Relaxed structures: P4/mbm Nb3Si2(100) on R-3c Ba3W2O9(11-23)

5 cells of Nb3Si2(100) on 1 of Ba3W2O9(11-23), with [011] along [01-1-1]; the film is strained by +3.8% and −1.9% in the plane and −0.4% along its normal. The learned potential PET-MAD placed the film on the substrate, for up to three pairs of terminations. DFT then relaxed up to 6 Å on each side of the interface, with the rest of the substrate held and the rest of the film rigid, and the same atoms of each slab alone.

The interface (36 Ba, 60 Nb, 108 O, 40 Si and 24 W atoms), relaxed in r2SCAN+rVV10:
268
Lattice="7.4355 0 0 -0.5753 16.0933 0 0 0 50.4" pbc="T T F"
O 3.877 14.626 7.641
O 1.088 14.012 8.512
W 2.544 15.011 8.742
O 2.795 0.661 8.858
O 3.672 3.433 8.922
O 4.86 6.156 9.116
Ba 5.936 13.717 9.181
O -0.318 11.528 9.341
O 4.727 10.418 9.739
W 4.267 4.713 9.994
O 7.195 0.211 10.123
Ba 1.237 2.838 10.051
O 0.395 9.067 10.067
O 2.369 5.433 10.226
Ba 3.358 8.235 10.305
O 3.258 14.51 10.315
O 5.875 3.955 10.509
W 6.401 10.197 10.46
Ba 1.838 12.053 10.673
Ba 4.689 1.318 10.809
Ba 7 6.663 10.845
O 5.688 8.723 11.521
O 3.372 3.56 11.645
O 0.39 14.213 11.648
O 2.017 0.727 11.759
O 4.351 5.903 11.772
W -0.159 15.944 11.773
O 6.909 11.175 11.915
O 0.88 4.427 12.282
W 2.47 5.317 12.291
O 1.944 7.062 12.361
O 2.905 9.931 12.387
O 5.44 15.367 12.427
O 6.988 1.618 12.458
O 4.106 12.485 12.465
Ba 5.589 3.981 13.414
O 4.508 1.24 13.509
O 6.708 6.639 13.596
Ba 0.4 9.363 13.576
W 3.611 11.142 13.553
Ba 2.697 14.683 13.577
O 1.713 11.994 13.662
Ba 6.447 13.122 13.908
O 0.011 15.846 13.874
W 6.114 0.565 14.03
O 3.057 5.018 13.981
Ba 1.824 2.372 14.058
Ba 4.181 7.733 14.102
O 5.177 10.406 14.081
O 2.722 10.131 15.145
O 3.723 12.479 15.145
O 5.044 15.319 15.147
O 6.742 1.835 15.156
O 1.504 7.246 15.246
O 0.4 4.629 15.255
W -0.087 6.376 15.27
W 1.813 11.905 15.729
O 1.326 13.652 15.744
O 2.994 0.354 15.843
O 0.222 11.036 15.753
O 4.117 2.962 15.852
O 5.439 5.803 15.854
O 6.44 8.151 15.854
Ba 2.722 5.148 16.93
O 3.939 7.838 16.899
Ba 4.986 10.553 16.897
Ba -0.118 15.929 16.93
W 3.63 1.622 16.973
O 6.137 13.223 16.998
O 1.721 2.436 17.06
O 0.005 6.337 17.345
W 5.531 7.151 17.432
O 2.449 11.643 17.407
O 5.222 0.935 17.506
Ba 6.439 3.625 17.475
Ba 1.269 8.937 17.475
Ba 3.6 14.313 17.508
O 2.722 0.622 18.551
O 3.723 2.97 18.551
O 5.044 5.811 18.553
O 6.167 8.419 18.562
O -0.176 11.214 18.661
W 6.773 12.961 18.676
O 0.929 13.831 18.652
W 1.813 2.397 19.135
O 1.326 4.144 19.15
O 0.222 1.527 19.159
O 2.419 6.938 19.249
O 3.542 9.547 19.258
O 4.863 12.387 19.26
O 5.864 14.736 19.26
Ba 4.986 1.044 20.303
Ba -0.118 6.42 20.336
Ba 2.147 11.733 20.336
O 3.364 14.422 20.305
O 6.137 3.715 20.404
W 3.055 8.206 20.379
O 1.145 9.021 20.466
O 2.449 2.134 20.813
O 6.865 12.921 20.751
W 4.956 13.736 20.838
Ba 3.6 4.805 20.914
O 4.647 7.519 20.913
Ba 5.864 10.209 20.881
Ba 0.693 15.522 20.881
O 2.147 7.206 21.957
O 3.148 9.555 21.957
O 4.469 12.395 21.959
O 5.592 15.004 21.968
O 7.26 1.705 22.067
W 6.773 3.452 22.082
O 0.929 4.322 22.058
W 1.238 8.981 22.541
O 7.082 8.111 22.565
O 0.751 10.728 22.556
O 3.542 0.038 22.664
O 4.863 2.879 22.666
O 5.864 5.227 22.666
O 1.844 13.523 22.655
Ba 4.497 7.71 23.635
Ba 2.15 2.183 23.753
O 3.384 4.956 23.789
Ba 6.768 12.96 23.774
W 2.507 14.767 23.769
O 0.623 15.645 23.88
O 5.508 10.441 24.012
O 6.846 3.374 24.144
Ba 5.94 0.624 24.185
O 1.89 8.681 24.191
W 4.965 4.204 24.263
Ba 0.714 6.069 24.306
O 4.107 14.072 24.256
Ba 2.946 11.336 24.547
O 1.601 13.759 25.315
O 3.22 0.011 25.378
O 4.453 2.84 25.357
O 5.625 5.433 25.418
O 6.487 8.296 25.546
W 6.13 10.082 25.696
O 0.341 10.858 25.684
O 6.55 14.74 25.869
O 1.395 4.231 26.046
W 0.736 15.509 25.976
O 0.877 1.182 26.059
O 4.145 9.659 26.215
O 5.374 11.826 26.516
O 2.3 6.704 26.884
Ba 4.022 14.28 27.011
Ba 6.615 3.11 27.211
Ba 4.964 6.978 27.539
W 1.94 5.024 27.555
O 1.365 15.131 27.645
Ba 3.273 1.795 27.686
O 3.667 4.537 27.691
O 6.239 9.799 27.731
O 5.788 0.754 27.841
Ba 1.186 8.728 27.945
W 4.416 10.642 28.006
O 3.031 12.009 28.018
Ba 0.156 12.55 28.017
O 0.158 5.823 28.29
O 1.364 3.527 28.619
O 3.711 8.969 28.628
O 5.931 14.393 28.556
O 1.067 0.961 29.027
W 6.259 16.049 29.274
O 5.34 11.575 29.616
O 3.246 14.472 29.702
Nb 1.666 15.644 30.146
Nb 7.015 5.839 30.24
Nb 3.454 12.377 30.175
Nb 4.818 9.508 30.294
Nb 0.917 2.556 30.362
Si 4.536 4.783 30.885
Si 5.942 1.617 30.969
Si 1.263 11.109 30.951
Si 2.82 7.923 31.095
Si -0.368 14.383 31.112
Nb 4.521 15.082 31.423
Nb 3.492 2.199 31.617
Nb 1.982 5.395 31.64
Nb 0.327 8.585 31.572
Nb 6.171 11.854 31.56
Nb 4.864 7.014 32.441
Nb 0.504 0.541 32.535
Nb 6.473 3.8 32.454
Nb 3.23 10.238 32.503
Nb 1.555 13.388 32.535
Si 4.129 12.822 32.71
Si 2.478 15.969 32.698
Si 1.518 3.134 32.827
Si -0.069 6.343 32.776
Si 5.774 9.581 32.765
Nb 5.251 1.118 33.562
Nb 3.729 4.341 33.571
Nb 2.099 7.538 33.612
Nb 0.524 10.758 33.585
Nb 6.301 13.993 33.623
Si 5.87 5.525 34.444
Si 4.276 8.728 34.447
Si 0.008 2.297 34.468
Si 2.681 11.966 34.464
Si 1.061 15.167 34.467
Nb 2.555 1.624 34.793
Nb 0.958 4.857 34.809
Nb 6.798 8.08 34.787
Nb 5.202 11.305 34.79
Nb 3.605 14.542 34.751
Nb 7.101 0.05 35.807
Nb 5.499 3.269 35.807
Nb 3.897 6.487 35.807
Nb 2.295 9.706 35.807
Nb 0.693 12.925 35.807
Si 4.56 0.686 36.102
Si 2.958 3.904 36.102
Si 1.356 7.123 36.102
Si -0.246 10.341 36.102
Si 5.587 13.56 36.102
Nb 0.772 2.724 36.954
Nb 6.606 5.942 36.954
Nb 5.004 9.161 36.954
Nb 3.401 12.38 36.954
Nb 1.799 15.598 36.954
Si 6.022 1.541 37.807
Si 4.42 4.76 37.807
Si 2.818 7.979 37.807
Si 1.216 11.197 37.807
Si -0.386 14.416 37.807
Nb 3.468 2.168 38.084
Nb 1.866 5.386 38.084
Nb 0.264 8.605 38.084
Nb 6.097 11.824 38.084
Nb 4.495 15.042 38.084
Nb 0.573 0.573 39.11
Nb 6.406 3.792 39.11
Nb 4.804 7.011 39.11
Nb 3.202 10.229 39.11
Nb 1.6 13.448 39.11
Si 1.494 3.13 39.466
Si -0.108 6.348 39.466
Si 5.725 9.567 39.466
Si 4.123 12.786 39.466
Si 2.521 16.004 39.466
Nb 5.293 1.113 40.27
Nb 3.691 4.331 40.27
Nb 2.089 7.55 40.27
Nb 0.487 10.768 40.27
Nb 6.32 13.987 40.27
Si 0.061 2.311 41.232
Si 5.894 5.529 41.232
Si 4.292 8.748 41.232
Si 2.69 11.967 41.232
Si 1.088 15.185 41.232
Nb 2.604 1.672 41.388
Nb 1.002 4.89 41.388
Nb 6.835 8.109 41.388
Nb 5.233 11.328 41.388
Nb 3.631 14.546 41.388
Nb 5.315 3.173 42.272
Nb 3.713 6.392 42.272
Nb 2.111 9.611 42.272
Nb 0.509 12.829 42.272
Nb 6.342 16.048 42.272
Si 4.54 0.71 42.818
Si 2.938 3.929 42.818
Si 1.336 7.147 42.818
Si -0.266 10.366 42.818
Si 5.567 13.584 42.818

The slab of R-3c Ba3W2O9(11-23) alone (36 Ba, 108 O and 24 W atoms), relaxed in r2SCAN+rVV10:
168
Lattice="7.4355 0 0 -0.5753 16.0933 0 0 0 35.84" pbc="T T F"
O 3.877 14.626 6.658
O 1.088 14.012 7.529
W 2.544 15.011 7.76
O 2.795 0.661 7.875
O 3.672 3.433 7.939
O 4.86 6.156 8.134
Ba 5.936 13.717 8.198
O -0.318 11.528 8.358
O 4.727 10.418 8.756
W 4.267 4.713 9.012
O 7.195 0.211 9.14
Ba 1.237 2.838 9.069
O 0.395 9.067 9.084
O 2.369 5.433 9.243
Ba 3.358 8.235 9.322
O 3.258 14.51 9.332
O 5.875 3.955 9.527
W 6.401 10.197 9.477
Ba 1.838 12.053 9.69
Ba 4.689 1.318 9.827
Ba 7 6.663 9.863
O 5.688 8.723 10.538
O 3.372 3.56 10.662
O 0.39 14.213 10.665
O 2.017 0.727 10.777
O 4.351 5.903 10.789
W -0.159 15.944 10.79
O 6.909 11.175 10.932
O 0.88 4.427 11.299
W 2.47 5.317 11.308
O 1.944 7.062 11.378
O 2.905 9.931 11.404
O 5.44 15.367 11.445
O 6.988 1.618 11.475
O 4.106 12.485 11.482
Ba 5.589 3.981 12.431
O 4.508 1.24 12.526
O 6.708 6.639 12.614
Ba 0.4 9.363 12.593
W 3.611 11.142 12.57
Ba 2.697 14.683 12.594
O 1.713 11.994 12.68
Ba 6.447 13.122 12.926
O 0.011 15.846 12.891
W 6.114 0.565 13.047
O 3.057 5.018 12.998
Ba 1.824 2.372 13.075
Ba 4.181 7.733 13.119
O 5.177 10.406 13.098
O 6.742 1.835 14.173
O 2.722 10.131 14.162
O 3.723 12.479 14.162
O 5.044 15.319 14.164
O 0.4 4.629 14.272
W -0.087 6.376 14.287
O 1.504 7.246 14.263
W 1.813 11.905 14.747
O 0.222 11.036 14.77
O 1.326 13.652 14.761
O 2.994 0.354 14.86
O 4.117 2.962 14.869
O 5.439 5.803 14.871
O 6.44 8.151 14.871
Ba 2.722 5.148 15.947
O 3.939 7.838 15.916
Ba 4.986 10.553 15.914
Ba -0.118 15.929 15.947
W 3.63 1.622 15.99
O 6.137 13.223 16.015
O 1.721 2.436 16.077
O 0.005 6.337 16.362
W 5.531 7.151 16.45
O 2.449 11.643 16.425
O 5.222 0.935 16.524
Ba 6.439 3.625 16.493
Ba 1.269 8.937 16.493
Ba 3.6 14.313 16.526
O 2.722 0.622 17.568
O 3.723 2.97 17.568
O 5.044 5.811 17.57
O 6.167 8.419 17.579
O -0.176 11.214 17.678
W 6.773 12.961 17.693
O 0.929 13.831 17.669
O 0.222 1.527 18.176
W 1.813 2.397 18.153
O 1.326 4.144 18.167
O 2.419 6.938 18.266
O 3.542 9.547 18.275
O 4.863 12.387 18.277
O 5.864 14.736 18.277
Ba 4.986 1.044 19.32
O 3.364 14.422 19.322
O 6.137 3.715 19.421
Ba -0.118 6.42 19.353
W 3.055 8.206 19.396
Ba 2.147 11.733 19.353
O 1.145 9.021 19.483
O 2.449 2.134 19.831
O 6.865 12.921 19.768
Ba 3.6 4.805 19.932
O 4.647 7.519 19.93
Ba 5.864 10.209 19.899
W 4.956 13.736 19.856
Ba 0.693 15.522 19.899
O 2.147 7.206 20.974
O 3.148 9.555 20.974
O 4.469 12.395 20.976
O 5.592 15.004 20.985
O 7.26 1.705 21.084
W 6.773 3.452 21.099
O 0.929 4.322 21.075
O 7.082 8.111 21.582
W 1.238 8.981 21.559
O 0.751 10.728 21.573
O 3.542 0.038 21.681
O 4.863 2.879 21.683
O 5.864 5.227 21.683
O 1.844 13.523 21.672
O 3.409 4.956 22.743
Ba 4.413 7.62 22.722
O 5.535 10.337 22.837
Ba 6.755 12.986 22.766
W 2.469 14.793 22.795
Ba 2.144 2.241 22.887
O 0.567 15.609 22.95
O 6.868 3.368 23.171
O 1.878 8.723 23.232
Ba 5.886 0.671 23.26
W 4.971 4.22 23.278
Ba 0.754 6.003 23.254
O 4.074 14.116 23.317
Ba 2.996 11.377 23.4
O 4.463 2.883 24.367
O 5.673 5.434 24.436
O 1.59 13.741 24.378
O 2.569 16.085 24.402
O 6.658 8.297 24.459
W 6.127 10.038 24.522
O 0.284 10.922 24.537
O 1.692 4.186 24.892
O 4.252 9.441 25.053
O 6.566 14.652 25.06
W 0.737 15.519 25.053
O 0.772 1.159 25.18
O 5.24 11.797 25.177
O 2.914 6.635 25.285
Ba 1.602 8.72 25.975
Ba 3.896 14.037 26.012
Ba 6.765 3.307 26.137
W 2.197 5.165 26.342
O 2.75 11.405 26.284
O 5.303 0.832 26.479
Ba 5.241 7.133 26.539
O 6.229 9.917 26.593
O 0.764 6.294 26.731
O 1.379 15.162 26.709
W 4.346 10.644 26.831
Ba -0.073 12.538 26.78
O 3.871 4.928 27.067
O 1.47 3.841 27.461
Ba 2.663 1.66 27.621
O 3.741 9.221 27.727
O 4.934 11.907 27.923
O 5.795 14.703 27.945
W 6.044 0.354 28.047
O 0.056 1.371 28.263
O 4.736 0.739 29.174

The strained slab of P4/mbm Nb3Si2(100) alone (60 Nb and 40 Si atoms), relaxed in r2SCAN+rVV10:
100
Lattice="7.4355 0 0 -0.5753 16.0933 0 0 0 25.6" pbc="T T F"
Nb 0.874 2.769 6.592
Nb 6.704 5.996 6.591
Nb 5.105 9.207 6.591
Nb 3.504 12.423 6.591
Nb 1.898 15.65 6.592
Si 6.066 1.542 7.071
Si 4.465 4.76 7.071
Si 2.862 7.979 7.071
Si 1.259 11.198 7.071
Si -0.342 14.415 7.071
Nb 3.582 2.201 7.764
Nb 1.979 5.419 7.763
Nb 0.377 8.638 7.764
Nb 6.211 11.857 7.764
Nb 4.609 15.075 7.763
Nb 0.689 0.609 8.508
Nb 6.522 3.827 8.509
Nb 4.92 7.046 8.508
Nb 3.318 10.266 8.508
Nb 1.716 13.484 8.509
Si 1.593 3.165 8.964
Si -0.008 6.383 8.964
Si 5.824 9.602 8.964
Si 4.223 12.821 8.964
Si 2.621 16.039 8.964
Nb 5.361 1.131 9.716
Nb 3.758 4.35 9.716
Nb 2.156 7.569 9.716
Nb 0.554 10.788 9.716
Nb 6.387 14.006 9.716
Si 0.074 2.312 10.587
Si 5.908 5.53 10.588
Si 4.306 8.749 10.588
Si 2.703 11.968 10.587
Si 1.101 15.186 10.587
Nb 2.609 1.655 10.938
Nb 1.007 4.873 10.938
Nb 6.84 8.092 10.938
Nb 5.238 11.31 10.938
Nb 3.636 14.529 10.938
Nb 7.145 0.065 11.944
Nb 5.543 3.284 11.944
Nb 3.941 6.503 11.944
Nb 2.338 9.721 11.944
Nb 0.736 12.94 11.944
Si 4.604 0.701 12.239
Si 3.002 3.919 12.239
Si 1.4 7.138 12.239
Si -0.203 10.357 12.239
Si 5.631 13.575 12.239
Nb 0.816 2.739 13.091
Nb 6.649 5.957 13.091
Nb 5.047 9.176 13.091
Nb 3.445 12.395 13.091
Nb 1.843 15.613 13.091
Si 6.066 1.557 13.944
Si 4.464 4.775 13.944
Si 2.862 7.994 13.944
Si 1.26 11.213 13.944
Si -0.343 14.431 13.944
Nb 3.512 2.183 14.221
Nb 1.91 5.401 14.221
Nb 0.308 8.62 14.221
Nb 6.141 11.839 14.221
Nb 4.539 15.057 14.221
Nb 0.617 0.588 15.247
Nb 6.45 3.807 15.247
Nb 4.848 7.026 15.247
Nb 3.246 10.244 15.247
Nb 1.643 13.463 15.247
Si 1.537 3.145 15.603
Si -0.065 6.364 15.603
Si 5.769 9.582 15.603
Si 4.166 12.801 15.603
Si 2.564 16.02 15.603
Nb 5.337 1.128 16.407
Nb 3.735 4.346 16.407
Nb 2.132 7.565 16.407
Nb 0.53 10.784 16.407
Nb 6.364 14.002 16.407
Si 0.104 2.326 17.369
Si 5.938 5.545 17.369
Si 4.336 8.763 17.369
Si 2.733 11.982 17.369
Si 1.131 15.201 17.369
Nb 2.648 1.687 17.525
Nb 1.046 4.906 17.525
Nb 6.879 8.124 17.525
Nb 5.277 11.343 17.525
Nb 3.675 14.562 17.525
Nb 5.359 3.189 18.409
Nb 3.757 6.407 18.409
Nb 2.155 9.626 18.409
Nb 0.553 12.844 18.409
Nb 6.386 16.063 18.409
Si 4.584 0.725 18.955
Si 2.982 3.944 18.955
Si 1.38 7.162 18.955
Si -0.223 10.381 18.955
Si 5.611 13.6 18.955

The interface (36 Ba, 60 Nb, 108 O, 40 Si and 24 W atoms), relaxed in r2SCAN+rVV10:
268
Lattice="7.4355 0 0 -0.5753 16.0933 0 0 0 48" pbc="T T F"
O 3.877 14.626 6.673
O 1.088 14.012 7.544
W 2.544 15.011 7.774
O 2.795 0.661 7.89
O 3.672 3.433 7.953
O 4.86 6.156 8.148
Ba 5.936 13.717 8.213
O -0.318 11.528 8.373
O 4.727 10.418 8.77
W 4.267 4.713 9.026
Ba 1.237 2.838 9.083
O 0.395 9.067 9.099
O 7.195 0.211 9.155
O 2.369 5.433 9.257
Ba 3.358 8.235 9.337
O 3.258 14.51 9.347
O 5.875 3.955 9.541
W 6.401 10.197 9.492
Ba 1.838 12.053 9.705
Ba 4.689 1.318 9.841
Ba 7 6.663 9.877
O 5.688 8.723 10.553
O 3.372 3.56 10.676
O 0.39 14.213 10.68
O 2.017 0.727 10.791
O 4.351 5.903 10.804
W -0.159 15.944 10.805
O 6.909 11.175 10.947
O 0.88 4.427 11.313
W 2.47 5.317 11.323
O 1.944 7.062 11.393
O 2.905 9.931 11.419
O 6.988 1.618 11.49
O 4.106 12.485 11.496
O 5.44 15.367 11.459
Ba 5.589 3.981 12.446
O 4.508 1.24 12.541
O 6.708 6.639 12.628
Ba 0.4 9.363 12.608
W 3.611 11.142 12.585
Ba 2.697 14.683 12.608
O 1.713 11.994 12.694
Ba 6.447 13.122 12.94
O 0.011 15.846 12.906
O 3.057 5.018 13.013
W 6.114 0.565 13.062
Ba 1.824 2.372 13.089
Ba 4.181 7.733 13.134
O 5.177 10.406 13.113
O 6.742 1.835 14.188
O 2.722 10.131 14.177
O 3.723 12.479 14.177
O 5.044 15.319 14.179
O 0.4 4.629 14.287
W -0.087 6.376 14.301
O 1.504 7.246 14.278
O 0.222 11.036 14.785
W 1.813 11.905 14.761
O 1.326 13.652 14.776
O 2.994 0.354 14.875
O 4.117 2.962 14.884
O 5.439 5.803 14.886
O 6.44 8.151 14.886
O 3.939 7.838 15.93
Ba 4.986 10.553 15.928
W 3.63 1.622 16.004
Ba 2.722 5.148 15.961
O 6.137 13.223 16.029
Ba -0.118 15.929 15.961
O 1.721 2.436 16.092
O 0.005 6.337 16.377
O 2.449 11.643 16.439
O 5.222 0.935 16.538
Ba 6.439 3.625 16.507
W 5.531 7.151 16.464
Ba 1.269 8.937 16.507
Ba 3.6 14.313 16.54
O 2.722 0.622 17.583
O 3.723 2.97 17.583
O 5.044 5.811 17.585
O 6.167 8.419 17.594
O -0.176 11.214 17.693
W 6.773 12.961 17.707
O 0.929 13.831 17.684
O 0.222 1.527 18.191
W 1.813 2.397 18.167
O 1.326 4.144 18.182
O 2.419 6.938 18.281
O 3.542 9.547 18.29
O 4.863 12.387 18.292
O 5.864 14.736 18.292
Ba 4.986 1.044 19.334
O 3.364 14.422 19.336
O 6.137 3.715 19.435
Ba -0.118 6.42 19.367
W 3.055 8.206 19.41
Ba 2.147 11.733 19.367
O 1.145 9.021 19.498
O 2.449 2.134 19.845
O 6.865 12.921 19.783
Ba 3.6 4.805 19.946
O 4.647 7.519 19.944
Ba 5.864 10.209 19.913
W 4.956 13.736 19.87
Ba 0.693 15.522 19.913
O 2.147 7.206 20.989
O 3.148 9.555 20.989
O 4.469 12.395 20.991
O 5.592 15.004 21
O 7.26 1.705 21.099
W 6.773 3.452 21.113
O 0.929 4.322 21.09
O 7.082 8.111 21.597
W 1.238 8.981 21.573
O 0.751 10.728 21.588
O 3.542 0.038 21.696
O 4.863 2.879 21.698
O 5.864 5.227 21.698
O 1.844 13.523 21.687
Ba 4.525 7.722 22.623
Ba 2.113 2.129 22.727
O 3.326 5.003 22.778
Ba 6.764 13.004 22.773
W 2.474 14.788 22.815
O 5.504 10.443 22.923
O 0.579 15.549 22.913
O 6.839 3.39 23.18
W 4.905 4.223 23.223
O 1.902 8.69 23.236
Ba 5.878 0.656 23.396
O 4.059 14.091 23.362
Ba 0.78 5.965 23.467
Ba 3.031 11.418 23.488
O 4.338 2.906 24.327
O 5.617 5.468 24.335
O 3.145 0.033 24.397
O 1.59 13.778 24.439
O 6.64 8.363 24.499
O 0.313 10.986 24.502
W 6.125 10.111 24.611
O 0.778 1.163 24.908
O 6.536 14.706 25.053
W 0.721 15.527 25.059
O 4.283 9.567 25.194
O 5.287 11.834 25.425
O 1.411 4.157 25.593
Ba 6.461 3.292 26.13
O 2.2 6.753 26.142
Ba 4.024 14.285 26.26
Ba 5.185 6.96 26.377
Ba 1.598 9.174 26.362
O 5.229 0.883 26.522
Ba 2.906 1.931 26.608
O 6.517 10.009 26.644
Ba 0.07 12.659 26.68
O 3.743 4.641 26.842
O 1.327 15.286 26.772
W 2.025 5.158 27.001
O 2.973 11.523 27.018
W 4.69 10.59 27.141
O -0.092 5.551 27.422
O 0.155 1.573 27.543
O 4.141 8.841 27.56
O 5.269 12.127 28.242
O 5.702 14.851 28.191
W 5.824 0.917 28.405
O 1.689 3.722 28.379
O 4.033 0.004 28.823
Nb 3.29 11.791 29.214
Nb 6.693 5.621 29.288
Nb 0.678 2.137 29.369
Nb 1.744 15.08 29.352
Si 5.459 3.114 29.462
Si 3.969 6.151 29.496
Nb 4.84 8.739 29.467
Si 6.748 15.388 29.452
Si 2.197 9.407 29.625
Si 0.749 12.544 29.622
Nb 5.952 11.34 30.109
Nb 1.881 4.81 30.19
Nb 4.425 14.702 30.191
Nb 3.579 1.5 30.269
Nb 0.123 8.119 30.352
Si 1.284 0.461 31.221
Si 7.109 3.753 31.17
Si 5.442 6.92 31.246
Si 3.815 10.206 31.249
Si 2.316 13.372 31.162
Nb 4.545 4.378 31.549
Nb 6.181 1.178 31.583
Nb 2.924 7.611 31.587
Nb 1.313 10.847 31.637
Nb -0.247 14.002 31.623
Nb 4.228 12.421 32.548
Nb 1.622 2.75 32.564
Nb -0.008 5.963 32.567
Nb 5.799 9.184 32.583
Nb 2.62 15.601 32.608
Si 4.138 2.097 32.815
Si 2.511 5.309 32.802
Si 0.9 8.534 32.835
Si 6.705 11.733 32.794
Si 5.145 14.969 32.788
Nb 0.474 0.069 33.697
Nb 6.321 3.291 33.682
Nb 4.687 6.531 33.713
Nb 3.084 9.755 33.719
Nb 1.492 12.962 33.695
Si 2.658 1.269 34.551
Si 1.056 4.488 34.551
Si 6.889 7.707 34.551
Si 5.287 10.925 34.551
Si 3.685 14.144 34.551
Nb 5.2 0.634 34.846
Nb 3.597 3.852 34.846
Nb 1.995 7.071 34.846
Nb 0.393 10.29 34.846
Nb 6.226 13.508 34.846
Nb 0.68 2.243 35.898
Nb 6.513 5.462 35.898
Nb 4.911 8.68 35.898
Nb 3.309 11.899 35.898
Nb 1.707 15.117 35.898
Si 5.574 2.878 36.193
Si 3.972 6.097 36.193
Si 2.37 9.316 36.193
Si 0.768 12.534 36.193
Si 6.601 15.753 36.193
Nb 3.385 1.692 37.031
Nb 1.783 4.911 37.031
Nb 0.181 8.13 37.031
Nb 6.014 11.348 37.031
Nb 4.412 14.567 37.031
Si 1.19 0.494 37.9
Si 7.023 3.713 37.9
Si 5.421 6.932 37.9
Si 3.819 10.15 37.9
Si 2.217 13.369 37.9
Nb 6.102 1.137 38.156
Nb 4.5 4.356 38.156
Nb 2.897 7.575 38.156
Nb 1.295 10.793 38.156
Nb -0.307 14.012 38.156
Nb 1.609 2.776 39.182
Nb 0.007 5.994 39.182
Nb 5.841 9.213 39.182
Nb 4.239 12.431 39.182
Nb 2.636 15.65 39.182
Si 4.147 2.112 39.492
Si 2.544 5.33 39.492
Si 0.942 8.549 39.492
Si 6.776 11.768 39.492
Si 5.173 14.986 39.492
Nb 0.507 0.081 40.395
Nb 6.341 3.3 40.395
Nb 4.739 6.518 40.395
Nb 3.136 9.737 40.395
Nb 1.534 12.956 40.395
Nb 5.305 0.673 41.268
Si 2.703 1.362 41.256
Nb 3.703 3.892 41.268
Si 1.101 4.581 41.256
Nb 2.101 7.111 41.268
Si 6.934 7.8 41.256
Nb 0.499 10.329 41.268
Si 5.332 11.018 41.256
Nb 6.332 13.548 41.268
Si 3.73 14.237 41.256

The strained slab of P4/mbm Nb3Si2(100) alone (60 Nb and 40 Si atoms), relaxed in r2SCAN+rVV10:
100
Lattice="7.4355 0 0 -0.5753 16.0933 0 0 0 25.6" pbc="T T F"
Nb 0.827 2.291 6.894
Si 5.624 2.933 6.877
Nb 6.66 5.509 6.894
Si 4.022 6.152 6.877
Nb 5.058 8.728 6.894
Si 2.419 9.37 6.877
Nb 3.456 11.947 6.894
Si 0.817 12.589 6.877
Nb 1.854 15.165 6.894
Si 6.651 15.808 6.877
Nb 3.441 1.67 7.749
Nb 1.838 4.889 7.749
Nb 0.236 8.108 7.749
Nb 6.069 11.326 7.749
Nb 4.467 14.545 7.749
Si 1.246 0.484 8.638
Si 7.079 3.703 8.638
Si 5.477 6.921 8.638
Si 3.875 10.14 8.638
Si 2.273 13.358 8.638
Nb 6.157 1.15 8.989
Nb 4.555 4.369 8.989
Nb 2.953 7.587 8.989
Nb 1.351 10.806 8.989
Nb -0.252 14.025 8.989
Nb 1.598 2.725 10
Nb -0.004 5.943 10
Nb 5.829 9.162 10
Nb 4.227 12.381 10
Nb 2.625 15.599 10.001
Si 4.131 2.08 10.248
Si 2.529 5.299 10.248
Si 0.927 8.518 10.248
Si 6.76 11.736 10.248
Si 5.158 14.955 10.248
Nb 0.488 0.063 11.127
Nb 6.321 3.282 11.127
Nb 4.719 6.5 11.127
Nb 3.117 9.719 11.127
Nb 1.515 12.938 11.127
Si 2.672 1.249 11.981
Si 1.07 4.468 11.981
Si 6.904 7.687 11.981
Si 5.301 10.905 11.981
Si 3.699 14.124 11.981
Nb 5.214 0.614 12.276
Nb 3.612 3.833 12.276
Nb 2.01 7.051 12.276
Nb 0.408 10.27 12.276
Nb 6.241 13.489 12.276
Nb 0.694 2.223 13.327
Nb 6.528 5.442 13.327
Nb 4.926 8.66 13.327
Nb 3.323 11.879 13.327
Nb 1.721 15.098 13.327
Si 5.589 2.858 13.622
Si 3.987 6.077 13.622
Si 2.385 9.296 13.622
Si 0.782 12.514 13.622
Si 6.616 15.733 13.622
Nb 3.4 1.672 14.461
Nb 1.797 4.891 14.461
Nb 0.195 8.11 14.461
Nb 6.029 11.328 14.461
Nb 4.426 14.547 14.461
Si 1.204 0.475 15.329
Si 7.038 3.693 15.329
Si 5.436 6.912 15.329
Si 3.833 10.13 15.329
Si 2.231 13.349 15.329
Nb 6.116 1.118 15.585
Nb 4.514 4.336 15.585
Nb 2.912 7.555 15.585
Nb 1.31 10.774 15.585
Nb -0.292 13.992 15.585
Nb 1.624 2.756 16.611
Nb 0.022 5.974 16.611
Nb 5.855 9.193 16.611
Nb 4.253 12.411 16.611
Nb 2.651 15.63 16.611
Si 4.161 2.092 16.921
Si 2.559 5.311 16.921
Si 0.957 8.529 16.921
Si 6.79 11.748 16.921
Si 5.188 14.966 16.921
Nb 0.522 0.061 17.825
Nb 6.355 3.28 17.825
Nb 4.753 6.498 17.825
Nb 3.151 9.717 17.825
Nb 1.549 12.936 17.825
Nb 5.32 0.653 18.697
Si 2.717 1.342 18.685
Nb 3.718 3.872 18.697
Si 1.115 4.561 18.685
Nb 2.115 7.091 18.697
Si 6.948 7.78 18.685
Nb 0.513 10.309 18.697
Si 5.346 10.998 18.685
Nb 6.347 13.528 18.697
Si 3.744 14.217 18.685
